Relaxed structures from a DFT study of these cases:
- the reaction Al(Me2amd)2* + H(Me2amd)(g) → Al(Me2amd)3* + H* (on O) (Me2amd = N,N'-dimethylacetamidinate) at a top Al atom (originally bonded to 3 O) on bare α-Al2O3(0001)
- the reaction Al(Me2amd)3* + 3 H* (on O) → Al vacancy holding 3 H + Al(Me2amd)3(g) (Me2amd = N,N'-dimethylacetamidinate) at a top Al atom (originally bonded to 3 O) on bare α-Al2O3(0001)
- the reaction Al* + 3 H(Me2amd)(g) → Al vacancy holding 3 H + Al(Me2amd)3(g) (Me2amd = N,N'-dimethylacetamidinate) at a top Al atom (originally bonded to 3 O) on bare α-Al2O3(0001)
- the etch reaction 1/2 Al2O3(s) + 3 H(Me2amd)(g) → Al(Me2amd)3(g) + 1.5 H2O(g) (Me2amd = N,N'-dimethylacetamidinate) of bulk Al2O3 (R-3c)
- a top Al atom (originally bonded to 3 O) carrying 2 Me2amd (the surface has 2 H on its O atoms; Me2amd = N,N'-dimethylacetamidinate) on bare α-Al2O3(0001)
- a top Al atom (originally bonded to 3 O) carrying 3 Me2amd (the surface has 3 H on its O atoms; Me2amd = N,N'-dimethylacetamidinate) on bare α-Al2O3(0001)

They can include metastable forms and reference structures, such as a clean host or a free molecule. Learned potentials proposed many of the starting structures, and made any amorphous part.

A slab (Al56C12H30N6O84), relaxed in r2SCAN+rVV10 with the first 35 atoms held:
188
Lattice="12.5758 0 0 -6.2879 10.891 0 0 0 27.5" pbc="T T F"
Al 0.001 0 6
Al 8.085 1.556 6
Al 3.594 3.112 6
Al -0.897 4.668 6
Al 7.187 6.224 6
Al 2.696 7.78 6
Al -1.796 9.335 6
O 11.002 0.59 6.137
O 1.299 1.069 6.137
O 3.871 1.453 6.137
O 6.511 2.146 6.137
O 9.383 2.625 6.137
O -0.621 3.009 6.137
O 2.019 3.702 6.137
O 4.892 4.181 6.137
O 7.464 4.565 6.137
O -2.472 5.258 6.137
O 0.401 5.737 6.137
O 2.972 6.121 6.137
O 5.612 6.814 6.137
O -4.091 7.293 6.137
O -1.519 7.677 6.137
O 1.121 8.369 6.137
O 3.994 8.848 6.137
O 6.565 9.233 6.137
O -3.37 9.925 6.137
O -0.498 10.404 6.137
O 2.074 10.789 6.137
Al 5.391 1.038 7.002
Al 0.899 2.594 7.002
Al 8.984 4.149 7.002
Al 4.492 5.705 7.002
Al 0.001 7.261 7.002
Al -4.491 8.817 7.002
Al 3.594 10.373 7.002
Al 2.693 0.516 7.283
Al 10.779 2.075 7.281
Al 6.292 3.632 7.282
Al 1.799 5.191 7.282
Al -2.695 6.745 7.286
Al 5.391 8.299 7.284
Al 0.899 9.849 7.286
O 4.278 0.063 8.29
O 6.793 0.561 8.283
O 9.595 0.934 8.275
O -0.209 1.616 8.277
O 2.313 2.118 8.294
O 5.1 2.487 8.283
O 7.864 3.167 8.291
O 10.39 3.667 8.286
O 0.618 4.042 8.275
O 3.374 4.725 8.284
O 5.892 5.222 8.277
O 8.695 5.593 8.281
O -1.115 6.295 8.279
O 1.401 6.789 8.276
O 4.203 7.158 8.275
O 6.972 7.839 8.284
O -3.096 8.341 8.28
O -0.296 8.728 8.299
O 2.483 9.401 8.272
O 4.991 9.898 8.269
O -4.773 10.277 8.283
Al 8.099 1.544 9.184
Al 3.601 3.12 9.194
Al -0.887 4.678 9.164
Al 7.185 6.216 9.172
Al 2.692 7.787 9.172
Al -1.821 9.337 9.2
Al 6.283 10.882 9.171
Al 5.4 1.032 9.529
Al 0.9 2.592 9.549
Al 8.981 4.138 9.611
Al 4.49 5.717 9.575
Al 0.011 7.281 9.615
Al -4.504 8.815 9.618
Al 3.591 10.367 9.579
O 1.314 8.286 10.448
O 6.55 9.463 10.436
O 8.389 0.102 10.487
O 11.166 0.482 10.467
O 1.117 1.006 10.49
O 3.933 1.631 10.522
O 6.66 2.023 10.496
O 9.178 2.516 10.473
O -0.591 3.211 10.479
O 2.171 3.57 10.515
O 4.697 4.095 10.471
O 7.486 4.784 10.493
O -2.282 5.14 10.457
O 0.204 5.641 10.451
O 2.989 6.329 10.463
O 5.791 6.693 10.463
O 8.323 7.166 10.466
O -1.54 7.913 10.471
O 3.818 8.762 10.478
O -3.192 9.772 10.501
O -0.681 10.369 10.544
Al -2.675 6.728 11.334
Al 10.762 2.079 11.43
Al 6.293 3.663 11.445
Al 2.685 0.47 11.509
Al 1.782 5.228 11.483
Al 5.42 8.302 11.464
Al 0.893 9.821 11.526
Al 2.69 7.788 11.743
Al 12.575 0 11.754
Al 8.117 1.565 11.776
Al 3.608 3.117 11.806
Al -0.908 4.741 11.752
Al 7.218 6.229 11.767
Al -1.834 9.257 11.846
Al 5.383 1.003 12.288
Al 0.905 2.615 12.46
O -2.074 3.6 12.534
O 6.823 7.769 12.54
O 6.972 0.457 12.609
O 9.627 1.155 12.643
O -0.414 1.554 12.595
O 2.475 1.996 12.616
O 5.155 2.682 12.593
O 7.705 3.126 12.612
O 0.593 4.282 12.618
O 3.198 4.652 12.631
O 6.079 5.126 12.617
O -1.327 6.306 12.569
O 1.561 6.694 12.55
O 4.221 7.38 12.613
O -0.28 8.838 12.624
O 2.302 9.298 12.647
O 5.178 9.787 12.628
O -4.778 10.455 12.572
O -2.204 10.829 12.61
H 8.973 4.826 12.673
Al 4.5 5.724 12.724
O 8.801 5.792 12.691
Al 3.6 10.376 12.722
O -3.014 8.146 12.829
Al 0.048 7.219 13.18
Al -4.63 8.882 13.236
H 10.645 3.318 13.439
H 7.262 3.008 13.457
Al -2.853 6.824 14.278
H -2.093 9.778 14.438
H 7.434 4.833 14.699
H 9.282 3.892 14.886
N -1.796 5.34 15.014
N 0.151 6.604 14.958
H 1.524 0.237 15.051
N 7.918 6.815 15.093
H 1.836 7.828 15.053
N -4.879 9.063 15.074
H -0.59 9.454 15.271
C -0.559 5.583 15.445
H 2.18 6.148 15.443
C -1.685 9.401 15.366
H -1.758 3.259 15.463
C 10.147 4.125 15.503
C 7.298 5.561 15.493
H 6.218 5.671 15.629
C 1.439 6.946 15.561
N -2.184 8.062 15.633
C 7.459 7.91 15.685
C -5.106 10.342 15.724
H 6.409 10.516 15.937
H 0.405 3.767 16.024
H -1.986 10.111 16.142
H 7.734 5.181 16.423
H 9.799 4.246 16.535
C 0.042 4.689 16.492
H 1.34 7.195 16.622
H 5.598 7.863 16.739
H -4.545 10.424 16.661
C -2.144 7.681 16.942
H 0.886 5.153 16.989
C 6.671 7.859 16.957
H -0.699 4.415 17.241
N -2.796 6.628 17.347
H -0.473 8.994 17.415
H 6.914 6.969 17.532
H 6.881 8.737 17.564
C -1.311 8.505 17.907
H -1.909 9.288 18.384
C -2.744 6.265 18.742
H -0.925 7.871 18.704
H 9.157 5.422 18.913
H -1.747 5.94 19.083
H -3.057 7.07 19.425

A slab (Al56C12H30N6O84), relaxed in r2SCAN+rVV10 with the first 35 atoms held:
188
Lattice="12.5758 0 0 -6.2879 10.891 0 0 0 27.5" pbc="T T F"
Al 0.001 0 6
Al 8.085 1.556 6
Al 3.594 3.112 6
Al -0.897 4.668 6
Al 7.187 6.224 6
Al 2.696 7.78 6
Al -1.796 9.335 6
O 11.002 0.59 6.137
O 1.299 1.069 6.137
O 3.871 1.453 6.137
O 6.511 2.146 6.137
O 9.383 2.625 6.137
O -0.621 3.009 6.137
O 2.019 3.702 6.137
O 4.892 4.181 6.137
O 7.464 4.565 6.137
O -2.472 5.258 6.137
O 0.401 5.737 6.137
O 2.972 6.121 6.137
O 5.612 6.814 6.137
O -4.091 7.293 6.137
O -1.519 7.677 6.137
O 1.121 8.369 6.137
O 3.994 8.848 6.137
O 6.565 9.233 6.137
O -3.37 9.925 6.137
O -0.498 10.404 6.137
O 2.074 10.789 6.137
Al 5.391 1.038 7.002
Al 0.899 2.594 7.002
Al 8.984 4.149 7.002
Al 4.492 5.705 7.002
Al 0.001 7.261 7.002
Al -4.491 8.817 7.002
Al 3.594 10.373 7.002
Al 2.692 0.512 7.283
Al 10.777 2.074 7.279
Al 6.293 3.633 7.28
Al 1.801 5.194 7.282
Al -2.696 6.747 7.288
Al 5.391 8.298 7.287
Al 0.898 9.848 7.286
O 4.277 0.063 8.288
O 6.795 0.563 8.275
O 9.597 0.933 8.271
O -0.206 1.613 8.277
O 2.317 2.12 8.294
O 5.101 2.49 8.278
O 7.866 3.165 8.289
O 10.397 3.663 8.29
O 0.616 4.041 8.273
O 3.371 4.725 8.289
O 5.89 5.224 8.28
O 8.698 5.588 8.278
O -1.116 6.297 8.28
O 1.401 6.789 8.279
O 4.2 7.158 8.281
O 6.97 7.839 8.286
O -3.095 8.345 8.284
O -0.298 8.73 8.305
O 2.481 9.399 8.274
O 4.988 9.895 8.268
O -4.776 10.283 8.29
Al 8.103 1.54 9.181
Al 3.61 3.121 9.203
Al -0.885 4.685 9.164
Al 7.188 6.214 9.177
Al 2.69 7.789 9.184
Al -1.824 9.343 9.222
Al 6.273 10.875 9.181
Al 5.401 1.033 9.506
Al 0.906 2.586 9.51
Al 8.979 4.134 9.608
Al 4.49 5.727 9.579
Al 0.009 7.287 9.617
Al -4.508 8.813 9.635
Al 3.59 10.357 9.582
O 8.328 7.151 10.446
O 6.547 9.475 10.439
O 8.389 0.1 10.483
O 11.161 0.476 10.464
O 1.115 1.03 10.514
O 3.95 1.631 10.52
O 6.653 2.02 10.488
O 9.179 2.513 10.471
O -0.559 3.19 10.496
O 2.149 3.562 10.524
O 4.689 4.103 10.474
O 7.484 4.782 10.486
O -2.273 5.126 10.454
O 0.198 5.646 10.454
O 2.987 6.329 10.48
O 5.79 6.699 10.481
O -1.54 7.912 10.487
O 1.308 8.285 10.457
O 3.815 8.762 10.494
O -3.199 9.767 10.516
O -0.678 10.388 10.536
Al -2.681 6.723 11.32
Al 10.757 2.059 11.432
Al 6.294 3.672 11.439
Al 2.672 0.452 11.546
Al 1.774 5.236 11.506
Al 5.457 8.309 11.511
Al 0.875 9.82 11.53
Al 8.112 1.555 11.768
Al 3.609 3.114 11.824
Al -0.906 4.735 11.757
Al 7.22 6.264 11.779
Al 2.693 7.791 11.758
Al 6.283 10.876 11.783
Al -1.886 9.234 11.905
Al 5.378 0.998 12.173
Al 0.89 2.612 12.214
O -2.069 3.587 12.537
O 6.902 7.817 12.541
O 6.958 0.46 12.593
O 9.617 1.151 12.644
O -0.416 1.557 12.582
O 2.45 2.004 12.575
O 5.162 2.673 12.583
O 7.698 3.112 12.603
O 0.596 4.266 12.602
O 3.2 4.658 12.633
H 8.938 4.752 12.609
O 6.089 5.134 12.618
O 8.81 5.726 12.645
O -1.345 6.281 12.593
O 1.545 6.704 12.569
O 4.228 7.385 12.634
O -0.304 8.854 12.638
O 5.162 9.787 12.646
O -4.802 10.433 12.605
O -2.197 10.836 12.597
Al 4.507 5.727 12.693
O 2.284 9.297 12.657
Al 3.583 10.372 12.711
O -3.037 8.073 12.838
Al 0.018 7.238 13.172
H 7.203 2.956 13.413
H -1.838 3.258 13.408
Al -4.57 8.943 13.486
Al -2.938 6.642 14.187
H 2.078 0.88 14.484
H 7.841 4.296 14.579
H 3.774 1 14.854
H 9.57 3.64 14.918
N -3.353 9.926 14.882
N 0.087 6.746 14.98
C 2.855 0.468 15.115
N -1.722 5.291 15.062
N 7.855 6.299 15.1
H 1.601 8.171 15.087
N 7.06 8.457 15.112
H 6.408 10.43 15.148
H 6.343 4.805 15.296
H -1.379 3.22 15.422
C 7.428 4.93 15.354
H 2.166 6.541 15.433
C -2.165 3.976 15.516
C -0.496 5.645 15.455
C 1.33 7.234 15.578
C 7.044 7.241 15.604
N -2.539 7.89 15.619
C -2.568 9.245 15.664
C 6.298 9.521 15.74
H 5.227 9.286 15.782
H 0.723 3.96 15.893
H -1.18 10.786 16.149
H 2.621 0.678 16.166
H 7.766 4.545 16.326
H 5.07 6.79 16.343
C 0.25 4.784 16.438
H 10.081 3.979 16.563
H 1.213 7.443 16.646
C 6.089 6.914 16.725
C -1.674 9.954 16.654
H 6.643 9.743 16.758
H 1.038 5.336 16.938
C -2.38 7.298 16.944
H -2.926 6.355 16.984
H -0.914 9.284 17.047
H -0.407 4.355 17.192
H -1.336 7.087 17.22
H 6.369 6.009 17.255
H 6.057 7.737 17.439
H -2.233 10.378 17.493
H -2.801 7.94 17.723

A slab (Al56C12H30N6O84), relaxed in r2SCAN+rVV10 with the first 35 atoms held:
188
Lattice="12.5758 0 0 -6.2879 10.891 0 0 0 27.5" pbc="T T F"
Al 0.001 0 6
Al 8.085 1.556 6
Al 3.594 3.112 6
Al -0.897 4.668 6
Al 7.187 6.224 6
Al 2.696 7.78 6
Al -1.796 9.335 6
O 11.002 0.59 6.137
O 1.299 1.069 6.137
O 3.871 1.453 6.137
O 6.511 2.146 6.137
O 9.383 2.625 6.137
O -0.621 3.009 6.137
O 2.019 3.702 6.137
O 4.892 4.181 6.137
O 7.464 4.565 6.137
O -2.472 5.258 6.137
O 0.401 5.737 6.137
O 2.972 6.121 6.137
O 5.612 6.814 6.137
O -4.091 7.293 6.137
O -1.519 7.677 6.137
O 1.121 8.369 6.137
O 3.994 8.848 6.137
O 6.565 9.233 6.137
O -3.37 9.925 6.137
O -0.498 10.404 6.137
O 2.074 10.789 6.137
Al 5.391 1.038 7.002
Al 0.899 2.594 7.002
Al 8.984 4.149 7.002
Al 4.492 5.705 7.002
Al 0.001 7.261 7.002
Al -4.491 8.817 7.002
Al 3.594 10.373 7.002
Al 2.695 0.511 7.283
Al 10.778 2.077 7.283
Al 6.294 3.623 7.279
Al 1.791 5.194 7.285
Al -2.687 6.746 7.291
Al 5.393 8.304 7.282
Al 0.895 9.852 7.287
O 4.273 0.069 8.28
O 6.792 0.568 8.272
O 9.596 0.935 8.268
O -0.21 1.608 8.276
O 2.301 2.114 8.284
O 5.096 2.506 8.295
O 7.867 3.181 8.278
O 10.399 3.673 8.291
O 0.621 4.045 8.277
O 3.376 4.712 8.3
O 5.89 5.235 8.284
O 8.706 5.594 8.279
O -1.101 6.287 8.277
O 1.426 6.775 8.297
O 4.195 7.15 8.292
O 6.944 7.826 8.299
O -3.105 8.345 8.276
O -0.287 8.715 8.287
O 2.482 9.406 8.269
O 4.988 9.893 8.266
O -4.786 10.276 8.29
Al 8.097 1.556 9.167
Al 3.578 3.081 9.212
Al -0.878 4.683 9.194
Al 7.216 6.208 9.169
Al 2.691 7.819 9.199
Al -1.809 9.336 9.195
Al 6.266 10.875 9.185
Al 0.894 2.588 9.52
Al 4.479 5.704 9.477
Al 5.394 1.021 9.574
Al 9.008 4.15 9.621
Al 0.001 7.276 9.641
Al -4.502 8.836 9.626
Al 3.584 10.372 9.578
O 6.689 2.04 10.449
O 9.198 2.515 10.443
O 8.282 7.175 10.435
O -1.562 7.881 10.448
O 1.345 8.258 10.442
O 8.376 0.112 10.475
O 11.16 0.469 10.468
O 1.12 1.026 10.517
O 3.916 1.677 10.5
O -0.566 3.192 10.473
O 2.142 3.546 10.533
O 4.711 4.161 10.532
O 7.467 4.8 10.471
O -2.262 5.162 10.468
O 0.196 5.655 10.503
O 3.812 8.772 10.478
O 6.545 9.462 10.454
O -3.184 9.805 10.49
O -0.684 10.32 10.469
O 3.051 6.273 10.572
O 5.676 6.612 10.601
Al 10.778 2.074 11.421
Al 6.333 3.6 11.368
Al -2.708 6.75 11.396
Al 2.716 0.473 11.526
Al 5.393 8.331 11.538
Al 0.866 9.832 11.471
Al 1.721 5.246 11.614
Al 8.117 1.586 11.756
Al 3.588 3.117 11.839
Al -0.936 4.782 11.812
Al 7.312 6.261 11.797
Al 2.627 7.818 11.835
Al -1.794 9.259 11.816
Al -6.262 10.88 11.787
Al 4.405 5.794 12.023
Al 0.907 2.596 12.245
O 10.5 3.57 12.489
O -0.241 8.816 12.503
O 6.975 0.484 12.597
O 9.617 1.181 12.629
O -0.404 1.546 12.579
O 2.472 1.987 12.624
O 5.167 2.718 12.615
O 7.693 3.161 12.573
H 8.452 3.776 12.576
O 0.572 4.237 12.613
O 3.212 4.679 12.603
O 6.015 5.15 12.605
O 8.791 5.801 12.639
O 4.193 7.393 12.617
O 6.828 7.782 12.551
O 2.294 9.367 12.624
O -4.748 10.437 12.59
Al 5.39 1.035 12.704
O -1.368 6.304 12.746
O 1.478 6.742 12.652
O -2.969 8.183 12.721
O 5.184 9.806 12.664
Al 3.612 10.412 12.683
O -2.173 10.824 12.655
Al -4.533 8.844 13.21
H -1.906 3.355 13.407
H 6.124 4.781 13.489
Al -0.001 7.298 13.488
Al -2.822 6.347 14.107
H 1.379 9.649 14.462
H 7.463 4.587 14.726
H 8.987 3.465 14.777
N 0.127 5.837 14.946
N -1.966 4.777 14.964
H 2.129 5.113 14.956
N -0.254 8.511 15.04
H 1.674 0.056 15.144
N 7.895 6.597 15.071
N -4.771 8.882 15.064
H 1.942 6.836 15.188
C 0.625 9.649 15.239
H 0.102 10.612 15.171
H 10.446 2.658 15.272
C -0.652 4.842 15.312
C 9.878 3.587 15.39
C 7.185 5.378 15.423
H 6.096 5.501 15.398
C 1.502 5.869 15.439
H -0.056 2.795 15.476
C 7.398 7.719 15.575
N -2.158 7.391 15.689
C -5.111 10.15 15.696
H 6.388 10.36 15.668
C -1.256 8.36 15.872
C -0.093 3.688 16.11
H 5.36 7.63 16.173
H 1.111 9.611 16.222
H 9.559 3.632 16.442
H 7.442 5.006 16.425
H 0.915 3.876 16.457
H 1.561 5.765 16.528
C 6.346 7.696 16.647
H -4.774 10.191 16.737
H -1.262 10.322 16.72
H -3.067 5.875 16.818
H -0.72 3.446 16.969
C -2.686 6.883 16.957
C -1.383 9.291 17.054
H 6.362 8.61 17.235
H 6.456 6.844 17.316
H -3.506 7.485 17.37
H -2.351 9.203 17.537
H -1.9 6.822 17.717
H -0.603 9.107 17.798

A slab (Al56C12H30N6O84), relaxed in r2SCAN+rVV10 with the first 35 atoms held:
188
Lattice="12.5758 0 0 -6.2879 10.891 0 0 0 27.5" pbc="T T F"
Al 0.001 0 6
Al 8.085 1.556 6
Al 3.594 3.112 6
Al -0.897 4.668 6
Al 7.187 6.224 6
Al 2.696 7.78 6
Al -1.796 9.335 6
O 11.002 0.59 6.137
O 1.299 1.069 6.137
O 3.871 1.453 6.137
O 6.511 2.146 6.137
O 9.383 2.625 6.137
O -0.621 3.009 6.137
O 2.019 3.702 6.137
O 4.892 4.181 6.137
O 7.464 4.565 6.137
O -2.472 5.258 6.137
O 0.401 5.737 6.137
O 2.972 6.121 6.137
O 5.612 6.814 6.137
O -4.091 7.293 6.137
O -1.519 7.677 6.137
O 1.121 8.369 6.137
O 3.994 8.848 6.137
O 6.565 9.233 6.137
O -3.37 9.925 6.137
O -0.498 10.404 6.137
O 2.074 10.789 6.137
Al 5.391 1.038 7.002
Al 0.899 2.594 7.002
Al 8.984 4.149 7.002
Al 4.492 5.705 7.002
Al 0.001 7.261 7.002
Al -4.491 8.817 7.002
Al 3.594 10.373 7.002
Al 2.693 0.512 7.283
Al 10.777 2.076 7.283
Al 6.295 3.633 7.284
Al 1.797 5.193 7.284
Al -2.695 6.744 7.288
Al 5.393 8.297 7.285
Al 0.898 9.851 7.284
O 4.285 0.067 8.277
O 6.8 0.568 8.282
O 9.599 0.932 8.277
O -0.207 1.606 8.285
O 2.314 2.117 8.298
O 5.1 2.496 8.287
O 7.868 3.164 8.286
O 10.4 3.662 8.294
O 0.612 4.036 8.277
O 3.366 4.722 8.297
O 5.884 5.23 8.277
O 8.702 5.59 8.275
O -1.11 6.295 8.273
O 1.406 6.787 8.281
O 4.193 7.158 8.286
O 6.962 7.839 8.283
O -3.097 8.344 8.268
O -0.289 8.732 8.291
O 2.482 9.402 8.277
O 4.989 9.893 8.275
O -4.782 10.283 8.288
Al 8.106 1.552 9.186
Al 3.603 3.115 9.216
Al -0.893 4.692 9.177
Al 7.198 6.218 9.176
Al 2.685 7.792 9.187
Al -1.822 9.33 9.183
Al 6.275 10.867 9.192
Al 5.4 1.039 9.513
Al 0.899 2.582 9.507
Al 8.989 4.152 9.628
Al 4.484 5.721 9.559
Al 0 7.277 9.617
Al -4.492 8.81 9.628
Al 3.594 10.362 9.572
O 7.453 4.771 10.448
O 0.219 5.633 10.448
O 8.305 7.168 10.443
O 8.4 0.101 10.492
O 11.16 0.462 10.483
O 1.117 1.031 10.538
O 3.946 1.644 10.523
O 6.655 2.021 10.503
O 9.184 2.516 10.481
O -0.554 3.172 10.517
O 2.139 3.543 10.536
O 4.678 4.117 10.496
O -2.261 5.127 10.469
O 2.993 6.318 10.507
O 5.756 6.687 10.5
O -1.523 7.911 10.455
O 1.315 8.274 10.461
O 3.813 8.768 10.498
O 6.562 9.464 10.46
O -3.182 9.82 10.455
O -0.668 10.394 10.53
Al 6.297 3.668 11.45
Al 10.766 2.057 11.456
Al 1.757 5.223 11.513
Al -2.687 6.748 11.48
Al 5.431 8.298 11.504
Al 0.905 9.846 11.51
Al 2.694 0.46 11.551
Al 8.124 1.581 11.788
Al 3.6 3.103 11.848
Al -0.916 4.724 11.77
Al 7.226 6.217 11.761
Al 2.677 7.785 11.775
Al -1.825 9.295 11.785
Al -6.266 10.861 11.809
Al 5.403 1.017 12.223
Al 0.897 2.588 12.181
Al 4.499 5.72 12.524
O 6.982 0.472 12.608
O -0.402 1.536 12.6
O 2.45 1.987 12.611
O 5.16 2.683 12.599
O 7.711 3.139 12.603
O -2.059 3.573 12.581
O 0.601 4.238 12.608
O 3.183 4.654 12.637
H 8.914 4.818 12.629
O 6.078 5.118 12.622
O 8.746 5.771 12.577
O -1.281 6.236 12.606
O 1.534 6.696 12.617
O 4.212 7.381 12.636
O 6.839 7.75 12.581
O -2.944 8.208 12.639
O -0.276 8.909 12.591
O 2.294 9.304 12.65
O -4.755 10.401 12.622
Al 3.6 10.372 12.628
O -2.176 10.849 12.608
O 9.626 1.15 12.652
O 5.176 9.771 12.652
Al -0.016 7.292 13.082
Al -4.48 8.786 13.192
H 7.285 3.067 13.46
H -1.843 3.24 13.454
H 1.691 4.845 14.574
H -2.346 10.437 14.737
H 9.21 4.76 14.829
N -0.082 7.281 15.041
H -5.506 10.69 15.014
H 7.51 5.065 15.052
H 1.868 8.149 15.101
N -4.751 8.756 15.088
H 0.524 9.277 15.11
H -0.429 3.392 15.154
H 5.819 9.476 15.249
C 0.148 5.961 15.442
N -3.774 6.698 15.448
C 8.496 5.263 15.474
C 1.493 5.351 15.531
C 0.867 8.321 15.502
C 6.843 9.754 15.521
H 5.717 6.986 15.585
C 7.769 7.537 15.606
N -0.981 5.364 15.658
H 2.267 6.104 15.662
Al -1.961 7.161 15.745
C -2.222 10.416 15.818
H -2.02 3.571 15.923
C -0.996 3.934 15.917
H 4.948 0.132 16.059
H 3.187 0.006 16.261
H 1.544 4.613 16.331
C 6.524 7.088 16.319
N -2.068 9.051 16.267
H 8.559 4.837 16.484
H 0.9 8.354 16.595
H -5.679 9.915 16.603
H 6.656 6.146 16.842
H -0.552 3.705 16.892
H 6.211 7.85 17.032
C -1.813 8.722 17.517
N -1.675 7.395 17.64
H -2.073 10.655 18.403
H -1.132 5.696 18.678
C -1.66 9.68 18.652
C -1.343 6.747 18.878
H -0.6 9.808 18.887
H -0.454 7.175 19.358
H -2.147 9.295 19.548
H -2.161 6.78 19.611

A slab (Al56C12H30N6O84), relaxed in r2SCAN+rVV10 with the first 35 atoms held:
188
Lattice="12.5758 0 0 -6.2879 10.891 0 0 0 27.5" pbc="T T F"
Al 0.001 0 6
Al 8.085 1.556 6
Al 3.594 3.112 6
Al -0.897 4.668 6
Al 7.187 6.224 6
Al 2.696 7.78 6
Al -1.796 9.335 6
O 11.002 0.59 6.137
O 1.299 1.069 6.137
O 3.871 1.453 6.137
O 6.511 2.146 6.137
O 9.383 2.625 6.137
O -0.621 3.009 6.137
O 2.019 3.702 6.137
O 4.892 4.181 6.137
O 7.464 4.565 6.137
O -2.472 5.258 6.137
O 0.401 5.737 6.137
O 2.972 6.121 6.137
O 5.612 6.814 6.137
O -4.091 7.293 6.137
O -1.519 7.677 6.137
O 1.121 8.369 6.137
O 3.994 8.848 6.137
O 6.565 9.233 6.137
O -3.37 9.925 6.137
O -0.498 10.404 6.137
O 2.074 10.789 6.137
Al 5.391 1.038 7.002
Al 0.899 2.594 7.002
Al 8.984 4.149 7.002
Al 4.492 5.705 7.002
Al 0.001 7.261 7.002
Al -4.491 8.817 7.002
Al 3.594 10.373 7.002
Al 2.694 0.514 7.282
Al 10.778 2.076 7.282
Al 6.293 3.632 7.282
Al 1.798 5.193 7.284
Al -2.692 6.744 7.289
Al 5.39 8.298 7.284
Al 0.898 9.849 7.285
O 4.277 0.064 8.284
O 6.796 0.564 8.277
O 9.598 0.936 8.27
O -0.207 1.612 8.276
O 2.315 2.118 8.296
O 5.098 2.488 8.285
O 7.866 3.17 8.286
O 10.395 3.671 8.297
O 0.619 4.043 8.279
O 3.37 4.723 8.293
O 5.888 5.222 8.279
O 8.699 5.594 8.284
O -1.111 6.29 8.281
O 1.403 6.782 8.277
O 4.199 7.154 8.282
O 6.968 7.84 8.282
O -3.1 8.344 8.277
O -0.295 8.729 8.295
O 2.485 9.401 8.268
O 4.991 9.897 8.267
O -4.776 10.282 8.288
Al 8.103 1.549 9.179
Al 3.603 3.117 9.205
Al -0.88 4.681 9.188
Al 7.181 6.217 9.167
Al 2.688 7.787 9.179
Al -1.821 9.339 9.199
Al 6.275 10.877 9.179
Al 5.404 1.032 9.523
Al 0.901 2.59 9.519
Al 8.988 4.145 9.614
Al 4.479 5.717 9.581
Al 0.012 7.283 9.624
Al -4.502 8.82 9.617
Al 3.588 10.36 9.57
O -1.547 7.899 10.446
O 1.328 8.276 10.428
O 6.554 9.464 10.44
O 8.391 0.105 10.476
O 11.157 0.47 10.47
O 1.117 1.028 10.511
O 3.948 1.618 10.535
O 6.664 2.027 10.484
O 9.18 2.522 10.467
O -0.57 3.198 10.479
O 2.153 3.549 10.536
O 4.687 4.091 10.475
O 7.482 4.783 10.485
O -2.27 5.155 10.482
O 0.191 5.659 10.487
O 2.98 6.321 10.494
O 5.784 6.693 10.472
O 8.312 7.164 10.459
O 3.824 8.76 10.478
O -3.188 9.774 10.497
O -0.684 10.374 10.526
Al -2.679 6.755 11.322
Al 10.765 2.082 11.431
Al 6.287 3.656 11.434
Al 2.699 0.454 11.535
Al 1.764 5.248 11.542
Al 5.42 8.303 11.477
Al 0.88 9.801 11.506
Al 8.111 1.562 11.764
Al 3.603 3.108 11.828
Al -0.899 4.787 11.808
Al 7.209 6.229 11.756
Al 2.666 7.78 11.76
Al -1.813 9.238 11.847
Al -6.284 10.883 11.774
Al 0.908 2.598 12.244
Al 5.366 0.986 12.273
O -2.069 3.604 12.514
O -0.262 8.784 12.525
O 6.963 0.454 12.592
O 9.62 1.164 12.635
O -0.411 1.554 12.577
O 2.466 1.982 12.609
O 5.159 2.67 12.596
O 7.696 3.123 12.606
O 0.605 4.25 12.593
O 3.198 4.649 12.642
H 8.949 4.776 12.609
O 6.073 5.121 12.606
O 1.535 6.717 12.622
O 4.215 7.383 12.623
O 6.834 7.761 12.563
O 2.307 9.316 12.598
O 5.181 9.78 12.634
O -4.771 10.43 12.568
Al 3.606 10.387 12.628
O -2.196 10.794 12.644
Al 4.496 5.727 12.706
O 8.796 5.746 12.661
O -1.344 6.322 12.723
O -2.995 8.103 12.754
Al -4.556 8.854 13.209
H 7.226 2.987 13.433
H -1.911 3.339 13.421
Al 0.096 7.275 13.472
Al -2.714 6.593 14.12
H 7.347 4.92 14.605
H 8.904 3.73 14.744
H 1.084 10.37 14.689
N 0.165 5.824 14.925
H 1.873 0.256 15.027
N -2.005 4.961 14.998
H 2.107 6.574 14.999
N 0.169 8.491 15.044
H 2.171 9.016 14.967
H 2.037 4.826 15.082
N 8.04 6.827 15.074
N -4.634 9.092 15.057
H 10.311 2.853 15.277
C 1.228 9.46 15.28
C 9.775 3.802 15.388
C -0.696 4.929 15.353
C 7.257 5.643 15.407
C 1.538 5.742 15.414
H 6.191 5.875 15.487
H -0.015 2.915 15.632
N -1.924 7.669 15.592
C 7.608 7.952 15.642
C -4.855 10.389 15.674
C -0.917 8.558 15.762
H -5.92 10.622 15.787
C -0.23 3.799 16.242
H 7.57 5.176 16.349
H 1.308 9.715 16.339
H 9.422 3.846 16.428
H -0.762 10.589 16.403
H 1.6 5.82 16.505
H 5.666 7.956 16.522
H -4.38 10.453 16.658
H 0.682 4.053 16.771
H -2.906 6.279 16.826
C 6.711 7.946 16.847
C -1.064 9.628 16.82
C -2.444 7.26 16.904
H -0.985 3.518 16.974
H -2.097 9.707 17.145
H -3.196 7.945 17.317
H 6.87 8.841 17.445
H 6.865 7.067 17.469
H -1.636 7.174 17.639
H -0.44 9.441 17.699
